Relaxed crystal structures

NaGeSbTe3 (Cm), relaxed in r2SCAN+rVV10:
{"group": "Cm", "cell": {"a": 14.63, "b": 4.323, "c": 6.206, "beta": 113.63}, "sites": [["Na", "2a", 0, 0, 0], ["Ge", "2a", 0.3277, 0, 0.308], ["Sb", "2a", 0.6608, 0, 0.6507], ["Te", "2a", 1.0025, 0, 0.5047], ["Te", "2a", 0.3266, 0, 0.8628], ["Te", "2a", 0.683, 0, 0.2073]]}

Cu2GeTeS2 (Imm2), relaxed in r2SCAN+rVV10:
{"group": "Imm2", "cell": {"a": 3.917, "b": 11.414, "c": 5.522}, "sites": [["Cu", "4d", 0, 0.315, 0], ["Ge", "2a", 0, 0, 0.0879], ["Te", "2b", 0, 0.5, 0.2739], ["S", "4d", 0, 0.1709, 0.2874]]}

Cu2GeTeS2 (Cc), relaxed in r2SCAN+rVV10:
{"group": "Cc", "cell": {"a": 6.661, "b": 11.627, "c": 6.737, "beta": 108.81}, "sites": [["Ge", "4a", 0.02, 0.1002, 0.02], ["Cu", "4a", 0.9491, 0.4191, 0.9733], ["Cu", "4a", 0.0105, 0.7315, 0.9744], ["S", "4a", 0.3728, 0.0843, 0.1164], ["Te", "4a", 0.3594, 0.4089, 0.1096], ["S", "4a", 0.3701, 0.7537, 0.117]]}
